Relaxed surfaces of Os2SiGa5 (Pnnm)

Miller indices refer to the conventional cell with roughly a = 6.4 Å, b = 6.5 Å, c = 6.7 Å. A slab's termination, or an adsorbate's site, needn't be the most stable one. Unless it was free, the lattice is the bulk crystal's, which may come from another functional.

A (111) slab with H added as an adsorbate (60 Ga, 1 H, 24 Os and 12 Si atoms), relaxed in RPBE with the first 52 atoms held:
97
Lattice="9.1144 0 0 -0.338 16.848 0 0 0 25.8737" pbc="T T F"
Ga 2.327 1.678 6.046
Si 6.909 1.89 6.093
Ga 4.626 10.875 6.089
Ga 0.086 2.859 6.215
Ga 3.08 7.421 6.993
Ga 1.378 15.628 7.027
Ga 7.45 15.705 6.991
Ga 6.021 7.366 7.051
Os 4.519 5.316 7.254
Ga -0.099 11.094 7.33
Os -0.206 13.728 7.279
Ga 4.62 2.747 7.407
Ga 6.942 4.635 7.455
Ga 2.196 12.951 7.481
Si 2.34 4.67 7.552
Si 6.75 12.96 7.556
Os 6.182 0.561 7.836
Ga 0.087 6.747 7.826
Ga 4.463 15.165 7.824
Os 3.293 0.444 8.021
Os 1.371 8.935 7.952
Os 7.722 8.858 8.06
Os 0.206 4.249 8.402
Os 4.59 12.708 8.423
Ga 3.078 10.557 8.694
Ga 7.837 2.106 8.841
Ga 6.022 10.503 8.789
Ga 1.631 2.075 8.902
Ga 4.634 5.836 9.591
Ga -0.091 14.256 9.611
Si 6.98 7.645 9.764
Ga 2.304 7.685 9.784
Si 2.261 16.081 9.79
Ga 6.674 16.086 9.783
Ga 4.838 1.202 9.976
Ga 0.114 9.697 10.003
Ga 7.828 4.923 10.433
Ga 3.1 13.338 10.447
Ga 1.592 4.868 10.542
Ga 5.983 13.283 10.531
Os 0.131 2.665 10.969
Os 4.515 11.086 10.967
Ga 0.236 0.187 11.34
Ga 4.639 8.619 11.306
Os 6.243 6.529 11.616
Os 1.51 14.975 11.642
Ga 2.532 2.269 11.687
Si 7.089 2.269 11.687
Os 3.216 6.411 11.732
Si 2.363 10.693 11.687
Ga 6.92 10.693 11.687
Os 7.597 14.857 11.758
Ga 4.83 4.349 12.038
Ga 0.087 12.768 12.065
Os 4.933 1.872 12.407
Os 0.21 10.298 12.405
Ga 7.857 8.105 12.835
Ga 3.134 16.517 12.835
Ga 1.625 8.049 12.915
Ga 6.015 16.46 12.946
Ga 0.226 3.33 13.398
Ga 4.611 11.708 13.364
Si 2.445 5.261 13.54
Ga 7.181 5.267 13.556
Ga 2.422 13.709 13.591
Si 6.863 13.738 13.608
Ga 4.817 7.141 13.784
Ga 0.092 15.552 13.781
Ga 6.335 2.43 14.537
Ga 3.442 2.463 14.48
Ga 1.654 10.824 14.634
Ga 7.81 10.866 14.58
Os 0.135 8.674 14.948
Os 4.86 0.277 14.972
Os 6.122 12.524 15.317
Os 1.782 4.104 15.352
Os 3.346 12.442 15.424
Os 7.992 3.988 15.529
Ga 4.639 14.633 15.548
Ga 0.267 6.222 15.567
Si 7.103 8.418 15.814
Si 2.388 16.736 15.835
Ga 0.435 1.795 15.949
Ga 2.523 8.443 15.868
Ga 6.895 16.769 15.938
Ga 4.833 10.314 16.051
Os 0.206 16.076 16.116
Os 4.944 7.678 16.232
Ga 3.369 5.742 16.308
Ga 7.817 14.036 16.32
Ga 6.415 5.69 16.387
Ga 1.645 13.979 16.374
Ga 4.958 1.707 17.15
Ga 0.181 10.932 17.209
Si 7.259 2.627 17.255
Ga 2.689 2.812 17.338
H 4.786 8 17.859

A (111) slab with H added as an adsorbate (60 Ga, 1 H, 24 Os and 12 Si atoms), relaxed in RPBE with the first 52 atoms held:
97
Lattice="9.1144 0 0 -0.338 16.848 0 0 0 25.8737" pbc="T T F"
Ga 2.327 1.678 6.046
Si 6.909 1.89 6.093
Ga 4.626 10.875 6.089
Ga 0.086 2.859 6.215
Ga 3.08 7.421 6.993
Ga 1.378 15.628 7.027
Ga 7.45 15.705 6.991
Ga 6.021 7.366 7.051
Os 4.519 5.316 7.254
Ga -0.099 11.094 7.33
Os -0.206 13.728 7.279
Ga 4.62 2.747 7.407
Ga 6.942 4.635 7.455
Ga 2.196 12.951 7.481
Si 2.34 4.67 7.552
Si 6.75 12.96 7.556
Os 6.182 0.561 7.836
Ga 0.087 6.747 7.826
Ga 4.463 15.165 7.824
Os 3.293 0.444 8.021
Os 1.371 8.935 7.952
Os 7.722 8.858 8.06
Os 0.206 4.249 8.402
Os 4.59 12.708 8.423
Ga 3.078 10.557 8.694
Ga 7.837 2.106 8.841
Ga 6.022 10.503 8.789
Ga 1.631 2.075 8.902
Ga 4.634 5.836 9.591
Ga -0.091 14.256 9.611
Si 6.98 7.645 9.764
Ga 2.304 7.685 9.784
Si 2.261 16.081 9.79
Ga 6.674 16.086 9.783
Ga 4.838 1.202 9.976
Ga 0.114 9.697 10.003
Ga 7.828 4.923 10.433
Ga 3.1 13.338 10.447
Ga 1.592 4.868 10.542
Ga 5.983 13.283 10.531
Os 0.131 2.665 10.969
Os 4.515 11.086 10.967
Ga 0.236 0.187 11.34
Ga 4.639 8.619 11.306
Os 6.243 6.529 11.616
Os 1.51 14.975 11.642
Ga 2.532 2.269 11.687
Si 7.089 2.269 11.687
Os 3.216 6.411 11.732
Si 2.363 10.693 11.687
Ga 6.92 10.693 11.687
Os 7.597 14.857 11.758
Ga 4.836 4.348 12.03
Ga 0.088 12.769 12.073
Os 4.929 1.87 12.378
Os 0.211 10.302 12.407
Ga 7.858 8.102 12.846
Ga 3.141 16.522 12.824
Ga 1.627 8.038 12.926
Ga 6.013 16.463 12.946
Ga 0.237 3.318 13.417
Ga 4.615 11.697 13.371
Si 2.472 5.272 13.573
Ga 7.198 5.29 13.576
Ga 2.426 13.712 13.594
Si 6.864 13.748 13.613
Ga 4.829 7.122 13.768
Ga 0.099 15.563 13.789
Ga 6.38 2.428 14.489
Ga 3.47 2.474 14.458
Ga 7.822 10.882 14.586
Ga 1.656 10.833 14.671
Os 0.147 8.671 14.948
Os 4.868 0.307 14.963
Os 6.126 12.537 15.318
Os 1.818 4.085 15.37
Os 3.36 12.458 15.424
Os 7.991 3.969 15.528
Ga 4.648 14.655 15.547
Ga 0.25 6.192 15.585
Si 7.107 8.416 15.81
Si 2.403 16.731 15.817
Ga 2.541 8.424 15.858
Ga 6.925 16.809 15.928
Ga 0.48 1.823 16.041
Ga 4.836 10.298 16.035
Os 4.948 7.657 16.105
Os 0.223 16.089 16.126
Ga 7.826 14.045 16.317
Ga 6.43 5.677 16.396
Ga 3.358 5.763 16.363
Ga 1.66 13.985 16.387
Ga 5.231 1.677 17.157
Ga 2.925 2.848 17.281
Ga 0.118 10.545 17.264
Si 7.435 2.733 17.469
H 7.938 2.855 18.893

A (111) slab with H added as an adsorbate (60 Ga, 1 H, 24 Os and 12 Si atoms), relaxed in RPBE with the first 52 atoms held:
97
Lattice="9.1144 0 0 -0.338 16.848 0 0 0 25.8737" pbc="T T F"
Ga 2.327 1.678 6.046
Si 6.909 1.89 6.093
Ga 4.626 10.875 6.089
Ga 0.086 2.859 6.215
Ga 3.08 7.421 6.993
Ga 1.378 15.628 7.027
Ga 7.45 15.705 6.991
Ga 6.021 7.366 7.051
Os 4.519 5.316 7.254
Ga -0.099 11.094 7.33
Os -0.206 13.728 7.279
Ga 4.62 2.747 7.407
Ga 6.942 4.635 7.455
Ga 2.196 12.951 7.481
Si 2.34 4.67 7.552
Si 6.75 12.96 7.556
Os 6.182 0.561 7.836
Ga 0.087 6.747 7.826
Ga 4.463 15.165 7.824
Os 3.293 0.444 8.021
Os 1.371 8.935 7.952
Os 7.722 8.858 8.06
Os 0.206 4.249 8.402
Os 4.59 12.708 8.423
Ga 3.078 10.557 8.694
Ga 7.837 2.106 8.841
Ga 6.022 10.503 8.789
Ga 1.631 2.075 8.902
Ga 4.634 5.836 9.591
Ga -0.091 14.256 9.611
Si 6.98 7.645 9.764
Ga 2.304 7.685 9.784
Si 2.261 16.081 9.79
Ga 6.674 16.086 9.783
Ga 4.838 1.202 9.976
Ga 0.114 9.697 10.003
Ga 7.828 4.923 10.433
Ga 3.1 13.338 10.447
Ga 1.592 4.868 10.542
Ga 5.983 13.283 10.531
Os 0.131 2.665 10.969
Os 4.515 11.086 10.967
Ga 0.236 0.187 11.34
Ga 4.639 8.619 11.306
Os 6.243 6.529 11.616
Os 1.51 14.975 11.642
Ga 2.532 2.269 11.687
Si 7.089 2.269 11.687
Os 3.216 6.411 11.732
Si 2.363 10.693 11.687
Ga 6.92 10.693 11.687
Os 7.597 14.857 11.758
Ga 4.83 4.35 12.029
Ga 0.086 12.774 12.05
Os 4.933 1.874 12.408
Os 0.21 10.32 12.397
Ga 7.845 8.096 12.843
Ga 3.134 16.508 12.848
Ga 1.625 8.043 12.905
Ga 6.014 16.456 12.954
Ga 0.227 3.354 13.391
Ga 4.614 11.697 13.38
Si 2.469 5.306 13.579
Ga 7.163 5.301 13.585
Ga 2.382 13.646 13.583
Si 6.868 13.693 13.576
Ga 4.816 7.15 13.766
Ga 0.09 15.564 13.776
Ga 6.331 2.45 14.534
Ga 3.444 2.494 14.47
Ga 7.851 10.875 14.547
Ga 1.631 10.767 14.698
Os 0.134 8.658 14.887
Os 4.86 0.286 14.97
Os 6.12 12.53 15.331
Os 1.768 4.112 15.353
Os 7.996 3.997 15.532
Ga 0.251 6.229 15.536
Os 3.314 12.431 15.509
Ga 4.646 14.65 15.548
Si 2.705 0.021 15.844
Ga 2.453 8.383 15.944
Si 7.129 8.452 15.893
Ga 7.235 0.005 15.953
Ga 0.433 1.834 15.966
Ga 4.646 10.253 15.984
Os 4.921 7.694 16.097
Os 0.2 16.114 16.107
Ga 3.377 5.754 16.343
Ga 7.786 14.132 16.268
Ga 6.38 5.701 16.373
Ga 1.765 14.177 16.359
H 2.346 11.793 16.688
Ga 4.958 1.743 17.142
Si 7.245 2.681 17.285
Ga 2.713 2.879 17.346
Ga 7.094 10.883 17.351

A (111) slab (60 Ga, 24 Os and 12 Si atoms), relaxed in RPBE with the first 52 atoms held:
96
Lattice="9.1144 0 0 -0.338 16.848 0 0 0 25.8737" pbc="T T F"
Ga 2.327 1.678 6.046
Si 6.909 1.89 6.093
Ga 4.626 10.875 6.089
Ga 0.086 2.859 6.215
Ga 3.08 7.421 6.993
Ga 1.378 15.628 7.027
Ga 7.45 15.705 6.991
Ga 6.021 7.366 7.051
Os 4.519 5.316 7.254
Ga -0.099 11.094 7.33
Os -0.206 13.728 7.279
Ga 4.62 2.747 7.407
Ga 6.942 4.635 7.455
Ga 2.196 12.951 7.481
Si 2.34 4.67 7.552
Si 6.75 12.96 7.556
Os 6.182 0.561 7.836
Ga 0.087 6.747 7.826
Ga 4.463 15.165 7.824
Os 3.293 0.444 8.021
Os 1.371 8.935 7.952
Os 7.722 8.858 8.06
Os 0.206 4.249 8.402
Os 4.59 12.708 8.423
Ga 3.078 10.557 8.694
Ga 7.837 2.106 8.841
Ga 6.022 10.503 8.789
Ga 1.631 2.075 8.902
Ga 4.634 5.836 9.591
Ga -0.091 14.256 9.611
Si 6.98 7.645 9.764
Ga 2.304 7.685 9.784
Si 2.261 16.081 9.79
Ga 6.674 16.086 9.783
Ga 4.838 1.202 9.976
Ga 0.114 9.697 10.003
Ga 7.828 4.923 10.433
Ga 3.1 13.338 10.447
Ga 1.592 4.868 10.542
Ga 5.983 13.283 10.531
Os 0.131 2.665 10.969
Os 4.515 11.086 10.967
Ga 0.236 0.187 11.34
Ga 4.639 8.619 11.306
Os 6.243 6.529 11.616
Os 1.51 14.975 11.642
Ga 2.532 2.269 11.687
Si 7.089 2.269 11.687
Os 3.216 6.411 11.732
Si 2.363 10.693 11.687
Ga 6.92 10.693 11.687
Os 7.597 14.857 11.758
Ga 4.83 4.351 12.033
Ga 0.086 12.767 12.069
Os 4.933 1.873 12.405
Os 0.211 10.3 12.407
Ga 7.857 8.103 12.844
Ga 3.134 16.517 12.832
Ga 1.626 8.048 12.928
Ga 6.012 16.463 12.94
Ga 0.227 3.335 13.398
Ga 4.613 11.692 13.37
Si 2.468 5.305 13.584
Ga 7.166 5.3 13.591
Ga 2.422 13.704 13.591
Si 6.861 13.742 13.611
Ga 4.817 7.131 13.762
Ga 0.092 15.55 13.782
Ga 6.341 2.432 14.533
Ga 3.432 2.463 14.47
Ga 7.816 10.881 14.587
Ga 1.651 10.83 14.667
Os 4.857 0.289 14.972
Os 0.135 8.68 14.951
Os 6.118 12.529 15.314
Os 1.771 4.095 15.353
Os 3.353 12.451 15.421
Os 7.997 3.978 15.537
Ga 0.264 6.223 15.55
Ga 4.638 14.638 15.549
Si 7.092 8.427 15.819
Si 2.385 16.714 15.821
Ga 2.532 8.437 15.893
Ga 6.898 16.745 15.915
Ga 0.444 1.789 15.973
Ga 4.825 10.294 16.044
Os 4.933 7.658 16.094
Os 0.206 16.069 16.119
Ga 3.347 5.76 16.348
Ga 7.819 14.019 16.326
Ga 6.39 5.681 16.382
Ga 1.646 13.964 16.383
Ga 4.984 1.673 17.161
Si 7.268 2.656 17.283
Ga 2.745 2.863 17.323
Ga 0.144 10.542 17.275

A (111) slab with S added as an adsorbate (60 Ga, 24 Os, 1 S and 12 Si atoms), relaxed in RPBE with the first 52 atoms held:
97
Lattice="9.1144 0 0 -0.338 16.848 0 0 0 25.8737" pbc="T T F"
Ga 2.327 1.678 6.046
Si 6.909 1.89 6.093
Ga 4.626 10.875 6.089
Ga 0.086 2.859 6.215
Ga 3.08 7.421 6.993
Ga 1.378 15.628 7.027
Ga 7.45 15.705 6.991
Ga 6.021 7.366 7.051
Os 4.519 5.316 7.254
Ga -0.099 11.094 7.33
Os -0.206 13.728 7.279
Ga 4.62 2.747 7.407
Ga 6.942 4.635 7.455
Ga 2.196 12.951 7.481
Si 2.34 4.67 7.552
Si 6.75 12.96 7.556
Os 6.182 0.561 7.836
Ga 0.087 6.747 7.826
Ga 4.463 15.165 7.824
Os 3.293 0.444 8.021
Os 1.371 8.935 7.952
Os 7.722 8.858 8.06
Os 0.206 4.249 8.402
Os 4.59 12.708 8.423
Ga 3.078 10.557 8.694
Ga 7.837 2.106 8.841
Ga 6.022 10.503 8.789
Ga 1.631 2.075 8.902
Ga 4.634 5.836 9.591
Ga -0.091 14.256 9.611
Si 6.98 7.645 9.764
Ga 2.304 7.685 9.784
Si 2.261 16.081 9.79
Ga 6.674 16.086 9.783
Ga 4.838 1.202 9.976
Ga 0.114 9.697 10.003
Ga 7.828 4.923 10.433
Ga 3.1 13.338 10.447
Ga 1.592 4.868 10.542
Ga 5.983 13.283 10.531
Os 0.131 2.665 10.969
Os 4.515 11.086 10.967
Ga 0.236 0.187 11.34
Ga 4.639 8.619 11.306
Os 6.243 6.529 11.616
Os 1.51 14.975 11.642
Ga 2.532 2.269 11.687
Si 7.089 2.269 11.687
Os 3.216 6.411 11.732
Si 2.363 10.693 11.687
Ga 6.92 10.693 11.687
Os 7.597 14.857 11.758
Ga 4.829 4.349 12.027
Ga 0.095 12.766 12.062
Os 4.933 1.873 12.401
Os 0.209 10.301 12.405
Ga 7.858 8.106 12.835
Ga 3.128 16.514 12.83
Ga 1.627 8.048 12.917
Ga 6.018 16.454 12.941
Ga 0.228 3.333 13.393
Ga 4.598 11.673 13.435
Si 6.839 13.635 13.532
Si 2.462 5.311 13.583
Ga 7.173 5.301 13.589
Ga 2.431 13.658 13.556
Ga 4.821 7.104 13.756
Ga 0.085 15.541 13.782
Ga 6.34 2.433 14.525
Ga 3.434 2.471 14.461
Ga 1.665 10.818 14.63
Ga 7.825 10.861 14.619
Os 0.141 8.664 14.937
Os 4.853 0.293 14.963
Os 1.769 4.092 15.347
Os 6.16 12.549 15.365
Ga 4.627 14.656 15.45
Os 7.998 3.97 15.534
Ga 0.261 6.211 15.542
Os 3.293 12.471 15.49
Si 7.134 8.356 15.843
Si 2.377 16.754 15.821
Ga 2.5 8.384 15.907
Ga 6.894 16.77 15.922
Ga 0.444 1.805 15.954
Ga 4.845 10.156 16.003
Os 4.943 7.622 16.089
Os 0.201 16.103 16.111
Ga 3.369 5.717 16.341
Ga 7.832 14.066 16.339
Ga 6.37 5.628 16.384
Ga 1.635 14.022 16.428
Ga 4.985 1.691 17.148
Si 7.279 2.65 17.29
Ga 2.74 2.854 17.325
Ga 0.325 10.902 17.267
S 4.789 11.962 17.381

A (111) slab with S added as an adsorbate (60 Ga, 24 Os, 1 S and 12 Si atoms), relaxed in RPBE with the first 52 atoms held:
97
Lattice="9.1144 0 0 -0.338 16.848 0 0 0 25.8737" pbc="T T F"
Ga 2.327 1.678 6.046
Si 6.909 1.89 6.093
Ga 4.626 10.875 6.089
Ga 0.086 2.859 6.215
Ga 3.08 7.421 6.993
Ga 1.378 15.628 7.027
Ga 7.45 15.705 6.991
Ga 6.021 7.366 7.051
Os 4.519 5.316 7.254
Ga -0.099 11.094 7.33
Os -0.206 13.728 7.279
Ga 4.62 2.747 7.407
Ga 6.942 4.635 7.455
Ga 2.196 12.951 7.481
Si 2.34 4.67 7.552
Si 6.75 12.96 7.556
Os 6.182 0.561 7.836
Ga 0.087 6.747 7.826
Ga 4.463 15.165 7.824
Os 3.293 0.444 8.021
Os 1.371 8.935 7.952
Os 7.722 8.858 8.06
Os 0.206 4.249 8.402
Os 4.59 12.708 8.423
Ga 3.078 10.557 8.694
Ga 7.837 2.106 8.841
Ga 6.022 10.503 8.789
Ga 1.631 2.075 8.902
Ga 4.634 5.836 9.591
Ga -0.091 14.256 9.611
Si 6.98 7.645 9.764
Ga 2.304 7.685 9.784
Si 2.261 16.081 9.79
Ga 6.674 16.086 9.783
Ga 4.838 1.202 9.976
Ga 0.114 9.697 10.003
Ga 7.828 4.923 10.433
Ga 3.1 13.338 10.447
Ga 1.592 4.868 10.542
Ga 5.983 13.283 10.531
Os 0.131 2.665 10.969
Os 4.515 11.086 10.967
Ga 0.236 0.187 11.34
Ga 4.639 8.619 11.306
Os 6.243 6.529 11.616
Os 1.51 14.975 11.642
Ga 2.532 2.269 11.687
Si 7.089 2.269 11.687
Os 3.216 6.411 11.732
Si 2.363 10.693 11.687
Ga 6.92 10.693 11.687
Os 7.597 14.857 11.758
Ga 4.837 4.351 12.031
Ga 0.09 12.764 12.057
Os 4.934 1.872 12.4
Os 0.208 10.311 12.384
Ga 7.849 8.102 12.839
Ga 3.141 16.512 12.831
Ga 1.643 8.077 12.899
Ga 6.017 16.459 12.928
Ga 0.215 3.344 13.403
Ga 4.623 11.701 13.374
Si 2.49 5.299 13.582
Ga 7.137 5.334 13.629
Ga 2.408 13.64 13.557
Si 6.884 13.696 13.6
Ga 4.809 7.162 13.77
Ga 0.11 15.549 13.781
Ga 6.347 2.445 14.527
Ga 3.448 2.475 14.463
Ga 7.886 10.88 14.538
Os 0.143 8.657 14.886
Ga 1.612 10.798 14.949
Os 4.887 0.288 14.97
Os 1.784 4.092 15.345
Ga 0.289 6.227 15.437
Os 3.369 12.468 15.415
Os 6.168 12.507 15.359
Os 8.002 3.995 15.506
Ga 4.661 14.637 15.527
Si 2.408 16.742 15.81
Ga 2.462 8.368 15.948
Si 7.138 8.461 15.905
Ga 6.922 16.774 15.89
Ga 0.423 1.807 15.993
Ga 4.637 10.262 15.963
Os 4.929 7.679 16.105
Os 0.229 16.08 16.119
Ga 3.363 5.751 16.35
Ga 7.819 14.081 16.307
Ga 1.695 14.006 16.364
Ga 6.372 5.686 16.465
Ga 4.911 1.697 17.134
Si 7.205 2.609 17.324
Ga 2.681 2.86 17.34
Ga 7.095 10.843 17.375
S 7.859 4.516 18.116

A (111) slab (60 Ga, 24 Os and 12 Si atoms), relaxed in RPBE with the first 52 atoms held:
96
Lattice="9.1144 0 0 -0.338 16.848 0 0 0 25.8737" pbc="T T F"
Ga 2.327 1.678 6.046
Si 6.909 1.89 6.093
Ga 4.626 10.875 6.089
Ga 0.086 2.859 6.215
Ga 3.08 7.421 6.993
Ga 1.378 15.628 7.027
Ga 7.45 15.705 6.991
Ga 6.021 7.366 7.051
Os 4.519 5.316 7.254
Ga -0.099 11.094 7.33
Os -0.206 13.728 7.279
Ga 4.62 2.747 7.407
Ga 6.942 4.635 7.455
Ga 2.196 12.951 7.481
Si 2.34 4.67 7.552
Si 6.75 12.96 7.556
Os 6.182 0.561 7.836
Ga 0.087 6.747 7.826
Ga 4.463 15.165 7.824
Os 3.293 0.444 8.021
Os 1.371 8.935 7.952
Os 7.722 8.858 8.06
Os 0.206 4.249 8.402
Os 4.59 12.708 8.423
Ga 3.078 10.557 8.694
Ga 7.837 2.106 8.841
Ga 6.022 10.503 8.789
Ga 1.631 2.075 8.902
Ga 4.634 5.836 9.591
Ga -0.091 14.256 9.611
Si 6.98 7.645 9.764
Ga 2.304 7.685 9.784
Si 2.261 16.081 9.79
Ga 6.674 16.086 9.783
Ga 4.838 1.202 9.976
Ga 0.114 9.697 10.003
Ga 7.828 4.923 10.433
Ga 3.1 13.338 10.447
Ga 1.592 4.868 10.542
Ga 5.983 13.283 10.531
Os 0.131 2.665 10.969
Os 4.515 11.086 10.967
Ga 0.236 0.187 11.34
Ga 4.639 8.619 11.306
Os 6.243 6.529 11.616
Os 1.51 14.975 11.642
Ga 2.532 2.269 11.687
Si 7.089 2.269 11.687
Os 3.216 6.411 11.732
Si 2.363 10.693 11.687
Ga 6.92 10.693 11.687
Os 7.597 14.857 11.758
Ga 4.828 4.353 12.032
Ga 0.089 12.764 12.06
Os 4.934 1.874 12.405
Os 0.208 10.309 12.386
Ga 7.855 8.097 12.846
Ga 3.138 16.509 12.835
Ga 1.641 8.077 12.911
Ga 6.017 16.457 12.941
Ga 0.235 3.344 13.394
Ga 4.617 11.701 13.376
Si 2.472 5.321 13.589
Ga 7.169 5.308 13.587
Ga 2.403 13.64 13.559
Si 6.886 13.703 13.606
Ga 4.83 7.149 13.769
Ga 0.103 15.556 13.778
Ga 6.343 2.446 14.524
Ga 3.437 2.472 14.464
Ga 7.885 10.882 14.543
Os 0.142 8.657 14.899
Os 4.868 0.293 14.969
Ga 1.613 10.795 14.954
Os 1.777 4.1 15.351
Os 3.369 12.47 15.418
Os 6.162 12.511 15.362
Os 8.001 3.989 15.532
Ga 0.262 6.227 15.531
Ga 4.658 14.642 15.519
Si 2.39 16.751 15.813
Ga 2.471 8.362 15.942
Si 7.138 8.472 15.92
Ga 6.91 16.801 15.917
Ga 0.449 1.81 15.963
Ga 4.647 10.258 15.973
Os 4.935 7.674 16.102
Os 0.214 16.092 16.114
Ga 7.803 14.1 16.309
Ga 6.407 5.709 16.377
Ga 3.378 5.75 16.351
Ga 1.686 14.015 16.356
Ga 4.974 1.681 17.153
Si 7.257 2.673 17.274
Ga 2.745 2.877 17.327
Ga 7.101 10.866 17.385

A (111) slab with H added as an adsorbate (60 Ga, 1 H, 24 Os and 12 Si atoms), relaxed in RPBE with the first 52 atoms held:
97
Lattice="9.1144 0 0 -0.338 16.848 0 0 0 25.8737" pbc="T T F"
Ga 2.327 1.678 6.046
Si 6.909 1.89 6.093
Ga 4.626 10.875 6.089
Ga 0.086 2.859 6.215
Ga 3.08 7.421 6.993
Ga 1.378 15.628 7.027
Ga 7.45 15.705 6.991
Ga 6.021 7.366 7.051
Os 4.519 5.316 7.254
Ga -0.099 11.094 7.33
Os -0.206 13.728 7.279
Ga 4.62 2.747 7.407
Ga 6.942 4.635 7.455
Ga 2.196 12.951 7.481
Si 2.34 4.67 7.552
Si 6.75 12.96 7.556
Os 6.182 0.561 7.836
Ga 0.087 6.747 7.826
Ga 4.463 15.165 7.824
Os 3.293 0.444 8.021
Os 1.371 8.935 7.952
Os 7.722 8.858 8.06
Os 0.206 4.249 8.402
Os 4.59 12.708 8.423
Ga 3.078 10.557 8.694
Ga 7.837 2.106 8.841
Ga 6.022 10.503 8.789
Ga 1.631 2.075 8.902
Ga 4.634 5.836 9.591
Ga -0.091 14.256 9.611
Si 6.98 7.645 9.764
Ga 2.304 7.685 9.784
Si 2.261 16.081 9.79
Ga 6.674 16.086 9.783
Ga 4.838 1.202 9.976
Ga 0.114 9.697 10.003
Ga 7.828 4.923 10.433
Ga 3.1 13.338 10.447
Ga 1.592 4.868 10.542
Ga 5.983 13.283 10.531
Os 0.131 2.665 10.969
Os 4.515 11.086 10.967
Ga 0.236 0.187 11.34
Ga 4.639 8.619 11.306
Os 6.243 6.529 11.616
Os 1.51 14.975 11.642
Ga 2.532 2.269 11.687
Si 7.089 2.269 11.687
Os 3.216 6.411 11.732
Si 2.363 10.693 11.687
Ga 6.92 10.693 11.687
Os 7.597 14.857 11.758
Ga 4.83 4.353 12.038
Ga 0.089 12.766 12.058
Os 4.934 1.874 12.406
Os 0.208 10.308 12.393
Ga 7.853 8.096 12.846
Ga 3.136 16.512 12.839
Ga 1.638 8.074 12.9
Ga 6.02 16.455 12.951
Ga 0.232 3.336 13.393
Ga 4.614 11.723 13.361
Si 2.446 5.269 13.538
Ga 7.189 5.269 13.547
Ga 2.409 13.656 13.554
Si 6.886 13.712 13.613
Ga 4.825 7.163 13.789
Ga 0.104 15.559 13.778
Ga 6.332 2.445 14.533
Ga 3.45 2.473 14.474
Ga 7.885 10.89 14.525
Os 0.142 8.651 14.905
Ga 1.612 10.809 14.92
Os 4.869 0.286 14.966
Os 1.788 4.106 15.348
Os 3.375 12.473 15.406
Os 6.16 12.507 15.37
Os 7.999 3.991 15.524
Ga 0.264 6.219 15.544
Ga 4.658 14.649 15.522
Si 2.393 16.781 15.838
Ga 0.437 1.81 15.938
Ga 2.473 8.366 15.916
Si 7.15 8.449 15.916
Ga 4.663 10.287 15.994
Ga 6.903 16.829 15.952
Os 0.214 16.096 16.111
Os 4.941 7.686 16.247
Ga 3.393 5.727 16.299
Ga 1.684 14.024 16.339
Ga 7.792 14.124 16.309
Ga 6.434 5.711 16.369
Ga 4.956 1.715 17.155
Si 7.253 2.634 17.249
Ga 2.684 2.804 17.337
Ga 7.165 10.866 17.338
H 4.798 7.9 17.892

A (111) slab with H added as an adsorbate (60 Ga, 1 H, 24 Os and 12 Si atoms), relaxed in RPBE with the first 52 atoms held:
97
Lattice="9.1144 0 0 -0.338 16.848 0 0 0 25.8737" pbc="T T F"
Ga 2.327 1.678 6.046
Si 6.909 1.89 6.093
Ga 4.626 10.875 6.089
Ga 0.086 2.859 6.215
Ga 3.08 7.421 6.993
Ga 1.378 15.628 7.027
Ga 7.45 15.705 6.991
Ga 6.021 7.366 7.051
Os 4.519 5.316 7.254
Ga -0.099 11.094 7.33
Os -0.206 13.728 7.279
Ga 4.62 2.747 7.407
Ga 6.942 4.635 7.455
Ga 2.196 12.951 7.481
Si 2.34 4.67 7.552
Si 6.75 12.96 7.556
Os 6.182 0.561 7.836
Ga 0.087 6.747 7.826
Ga 4.463 15.165 7.824
Os 3.293 0.444 8.021
Os 1.371 8.935 7.952
Os 7.722 8.858 8.06
Os 0.206 4.249 8.402
Os 4.59 12.708 8.423
Ga 3.078 10.557 8.694
Ga 7.837 2.106 8.841
Ga 6.022 10.503 8.789
Ga 1.631 2.075 8.902
Ga 4.634 5.836 9.591
Ga -0.091 14.256 9.611
Si 6.98 7.645 9.764
Ga 2.304 7.685 9.784
Si 2.261 16.081 9.79
Ga 6.674 16.086 9.783
Ga 4.838 1.202 9.976
Ga 0.114 9.697 10.003
Ga 7.828 4.923 10.433
Ga 3.1 13.338 10.447
Ga 1.592 4.868 10.542
Ga 5.983 13.283 10.531
Os 0.131 2.665 10.969
Os 4.515 11.086 10.967
Ga 0.236 0.187 11.34
Ga 4.639 8.619 11.306
Os 6.243 6.529 11.616
Os 1.51 14.975 11.642
Ga 2.532 2.269 11.687
Si 7.089 2.269 11.687
Os 3.216 6.411 11.732
Si 2.363 10.693 11.687
Ga 6.92 10.693 11.687
Os 7.597 14.857 11.758
Ga 4.836 4.352 12.029
Ga 0.091 12.767 12.066
Os 4.93 1.873 12.378
Os 0.207 10.312 12.385
Ga 3.143 16.517 12.827
Ga 1.644 8.07 12.911
Ga 7.855 8.096 12.851
Ga 6.018 16.459 12.951
Ga 0.238 3.334 13.41
Ga 4.617 11.714 13.374
Si 2.475 5.286 13.574
Ga 7.197 5.303 13.576
Ga 2.404 13.655 13.563
Si 6.882 13.708 13.604
Ga 4.837 7.145 13.777
Ga 0.106 15.569 13.785
Ga 6.375 2.446 14.486
Ga 3.472 2.486 14.45
Ga 7.888 10.886 14.537
Os 0.15 8.649 14.898
Os 4.874 0.315 14.959
Ga 1.617 10.799 14.957
Os 1.819 4.094 15.366
Os 3.369 12.483 15.418
Os 6.165 12.522 15.365
Os 7.995 3.979 15.527
Ga 4.658 14.664 15.517
Ga 0.246 6.201 15.56
Si 2.406 16.772 15.815
Ga 7.266 0.019 15.942
Ga 2.474 8.351 15.923
Si 7.155 8.457 15.923
Ga 0.484 1.843 16.017
Ga 4.631 10.27 15.966
Os 4.947 7.678 16.116
Os 0.225 16.115 16.121
Ga 7.801 14.129 16.306
Ga 6.439 5.702 16.385
Ga 3.387 5.756 16.357
Ga 1.691 14.036 16.363
Ga 5.233 1.683 17.165
Ga 2.934 2.862 17.274
Ga 7.081 10.855 17.347
Si 7.443 2.742 17.467
H 7.959 2.85 18.889
